Relaxed structures: I-42d CuGaS2(110) on Fm-3m GeTe(110)

2 cells of CuGaS2(110) on 3 of GeTe(110), with [1-10] along [1-1-2]; the film is strained by −1.6% and −3.0% in the plane and +1.8% along its normal. The learned potential PET-MAD placed the film on the substrate, for up to three pairs of terminations. DFT then relaxed up to 6 Å on each side of the interface, with the rest of the substrate held and the rest of the film rigid, and the same atoms of each slab alone.

The interface (24 Cu, 24 Ga, 33 Ge, 48 S and 33 Te atoms), relaxed in r2SCAN+rVV10:
162
Lattice="4.2036 5.9447 0 -8.4071 5.9447 0 0 0 60.48" pbc="T T F"
Te 0.003 2.885 7.722
Te -4.201 8.83 7.722
Te 0.002 8.83 7.722
Ge 0.003 0.172 8.015
Ge -4.2 6.117 8.015
Ge 0.003 6.117 8.015
Ge -2.098 3.04 9.609
Ge 2.106 3.04 9.609
Ge -2.098 8.985 9.609
Te -6.303 5.878 9.851
Te -2.099 5.878 9.851
Te 2.104 5.878 9.851
Ge 0.002 0.193 12.135
Te 0 2.919 12.052
Ge -4.202 6.138 12.135
Ge 0.002 6.138 12.135
Te -4.204 8.864 12.052
Te 0 8.864 12.052
Ge -2.102 2.972 14.088
Ge 2.102 2.972 14.088
Te -6.305 5.945 14.088
Te -2.102 5.945 14.088
Te 2.102 5.945 14.088
Ge -2.102 8.917 14.088
Ge 0 0 16.189
Te -4.204 2.972 16.189
Te 0 2.972 16.189
Ge -4.204 5.945 16.189
Ge 0 5.945 16.189
Te -4.204 8.917 16.189
Ge -2.102 2.972 18.291
Ge 2.102 2.972 18.291
Te -6.305 5.945 18.291
Te -2.102 5.945 18.291
Te 2.102 5.945 18.291
Ge -2.102 8.917 18.291
Ge 0 0 20.393
Te -4.204 2.972 20.393
Te 0 2.972 20.393
Ge -4.204 5.945 20.393
Ge 0 5.945 20.393
Te -4.204 8.917 20.393
Ge -2.102 2.972 22.495
Ge 2.102 2.972 22.495
Te -6.305 5.945 22.495
Te -2.102 5.945 22.495
Te 2.102 5.945 22.495
Ge -2.102 8.917 22.495
Te -4.149 2.935 24.491
Ge -4.219 6.101 24.458
Te -4.275 8.87 24.536
Ge -0.092 0.18 24.579
Te 0.041 2.93 24.604
Ge 0.1 6.119 24.557
Ge 2.15 3.126 26.6
Te 2.08 5.887 26.613
Ge -1.993 9.065 26.711
Ge -2.138 3.015 27.019
Te -2.211 5.836 27.047
Te -6.278 5.944 27.094
Te -0.144 8.847 28.641
Te -3.897 8.843 28.68
Ge -0.069 6.11 28.824
Ge -0.059 0.105 28.948
Te -0.051 2.86 29.024
Ge -4.228 6.149 29.026
S -1.341 5.818 31.124
S -7.418 5.813 31.204
Ga -3.399 9.517 31.307
Ga -1.088 3.584 31.378
S -3.179 2.735 31.526
S -5.547 8.837 31.464
Cu -5.426 6.614 31.642
Cu 0.544 6.538 31.954
Cu 0.034 0.558 33.156
Cu -2.021 6.522 33.211
S -2.223 8.784 33.168
S -0.134 2.817 33.324
Ga -4.263 3.548 33.299
S -4.2 5.814 33.312
Ga 2 3.516 33.427
S 2.074 5.781 33.359
Cu -3.153 9.477 35.143
S -3.267 2.85 35.234
Cu -1.125 3.545 35.224
S -7.441 5.798 35.165
S -1.13 5.804 35.186
Ga -5.293 6.507 35.203
Ga 1.012 6.544 35.225
S -5.295 8.762 35.265
Ga -0.05 0.57 37.114
S -0.082 2.831 37.113
Cu -4.241 3.532 37.113
Cu 2.064 3.532 37.113
S -4.294 5.79 37.114
S 2.012 5.789 37.114
Ga -2.151 6.515 37.114
S -2.184 8.776 37.113
S -3.244 2.818 39.022
Ga -1.101 3.544 39.023
S -7.437 5.804 39.023
S -1.132 5.804 39.023
Cu -5.289 6.506 39.02
Cu 1.017 6.506 39.02
S -5.346 8.762 39.022
Ga -3.203 9.488 39.023
Cu -0.037 0.559 40.93
S -0.09 2.817 40.931
Ga -4.253 3.543 40.932
Ga 2.052 3.543 40.932
S -4.286 5.803 40.931
S 2.02 5.803 40.931
Cu -2.139 6.504 40.93
S -2.192 8.762 40.931
S -3.233 2.832 42.841
Cu -1.085 3.533 42.838
S -7.447 5.79 42.84
S -1.142 5.79 42.84
Ga -5.305 6.516 42.841
Ga 1.001 6.516 42.841
S -5.335 8.777 42.841
Cu -3.187 9.478 42.838
Ga -0.05 0.57 44.75
S -0.082 2.831 44.749
Cu -4.241 3.532 44.748
Cu 2.064 3.532 44.748
S -4.294 5.79 44.749
S 2.012 5.789 44.749
Ga -2.151 6.515 44.75
S -2.184 8.776 44.749
S -3.244 2.818 46.657
Ga -1.101 3.544 46.659
S -7.437 5.804 46.659
S -1.132 5.804 46.659
Cu -5.289 6.506 46.656
Cu 1.017 6.506 46.656
S -5.346 8.762 46.657
Ga -3.203 9.488 46.659
Cu -0.06 0.566 48.552
S -0.083 2.833 48.592
Ga -4.24 3.558 48.557
Ga 2.066 3.558 48.557
S -4.312 5.814 48.563
S 1.993 5.814 48.563
Cu -2.162 6.511 48.552
S -2.185 8.777 48.592
S -3.17 2.832 50.425
S -5.272 8.776 50.425
S -7.493 5.716 50.456
S -1.188 5.716 50.456
Ga -5.383 6.51 50.475
Ga 0.922 6.51 50.475
Cu -0.926 3.381 50.687
Cu -3.027 9.326 50.687
Cu -4.604 3.726 51.829
Cu 1.702 3.726 51.829
Ga -0.367 0.963 51.871
Ga -2.469 6.908 51.871
S -4.375 5.878 52.398
S 1.93 5.878 52.398
S -0.098 2.904 52.758
S -2.2 8.849 52.758

The strained slab of I-42d CuGaS2(110) alone (24 Cu, 24 Ga and 48 S atoms), relaxed in r2SCAN+rVV10:
96
Lattice="4.2036 5.9447 0 -8.4071 5.9447 0 0 0 35.84" pbc="T T F"
S -7.454 5.878 7.043
S -1.148 5.878 7.043
S -3.322 2.893 7.391
S -5.425 8.838 7.391
Ga -1.41 3.925 7.916
Ga -3.512 9.87 7.916
Cu -5.649 6.686 7.958
Cu 0.657 6.686 7.957
Cu 0.11 0.423 9.1
Cu -1.992 6.368 9.099
S -0.139 2.736 9.346
Ga -4.328 3.53 9.318
Ga 1.977 3.531 9.319
S -2.241 8.68 9.345
S -4.225 5.801 9.379
S 2.081 5.802 9.38
S -3.266 2.843 11.237
Cu -1.115 3.535 11.246
S -7.448 5.801 11.209
S -1.143 5.801 11.209
S -5.367 8.787 11.237
Cu -3.216 9.479 11.245
Ga -5.3 6.53 11.25
Ga 1.005 6.53 11.251
Ga -0.058 0.567 13.147
S -0.09 2.828 13.146
Cu -4.249 3.529 13.145
Cu 2.056 3.529 13.145
S -4.302 5.786 13.146
S 2.003 5.786 13.146
Ga -2.16 6.512 13.147
S -2.192 8.772 13.146
S -3.252 2.815 15.054
Ga -1.109 3.54 15.055
S -7.445 5.801 15.056
S -1.14 5.801 15.056
Cu -5.297 6.503 15.053
Cu 1.008 6.503 15.053
S -5.354 8.759 15.054
Ga -3.211 9.485 15.055
Cu -0.046 0.556 16.963
S -0.098 2.814 16.964
Ga -4.261 3.54 16.964
Ga 2.044 3.54 16.964
S -4.294 5.8 16.963
S 2.011 5.8 16.963
Cu -2.147 6.501 16.963
S -2.2 8.759 16.964
S -3.241 2.829 18.873
Cu -1.093 3.53 18.87
S -7.455 5.787 18.872
S -1.15 5.787 18.872
Ga -5.313 6.513 18.873
Ga 0.992 6.513 18.873
S -5.343 8.774 18.873
Cu -3.195 9.475 18.87
Ga -0.058 0.567 20.782
S -0.09 2.828 20.781
Cu -4.249 3.529 20.781
Cu 2.056 3.529 20.781
S -4.302 5.786 20.782
S 2.003 5.786 20.782
Ga -2.16 6.512 20.782
S -2.192 8.772 20.781
S -3.252 2.815 22.69
Ga -1.109 3.54 22.691
S -7.445 5.801 22.691
S -1.14 5.801 22.691
Cu -5.297 6.503 22.688
Cu 1.008 6.503 22.688
S -5.354 8.759 22.69
Ga -3.211 9.485 22.691
Cu -0.068 0.563 24.585
S -0.091 2.829 24.624
Ga -4.248 3.555 24.589
Ga 2.058 3.555 24.589
S -4.32 5.811 24.596
S 1.985 5.811 24.596
Cu -2.17 6.508 24.585
S -2.193 8.774 24.624
S -3.178 2.829 26.457
S -7.502 5.713 26.489
S -1.196 5.713 26.489
Ga -5.391 6.507 26.508
Ga 0.914 6.507 26.508
S -5.28 8.773 26.457
Cu -0.934 3.378 26.719
Cu -3.036 9.322 26.719
Ga -0.375 0.96 27.903
Cu -4.612 3.723 27.861
Cu 1.694 3.722 27.861
Ga -2.477 6.905 27.903
S -4.383 5.874 28.431
S 1.922 5.874 28.431
S -0.106 2.901 28.791
S -2.208 8.846 28.791
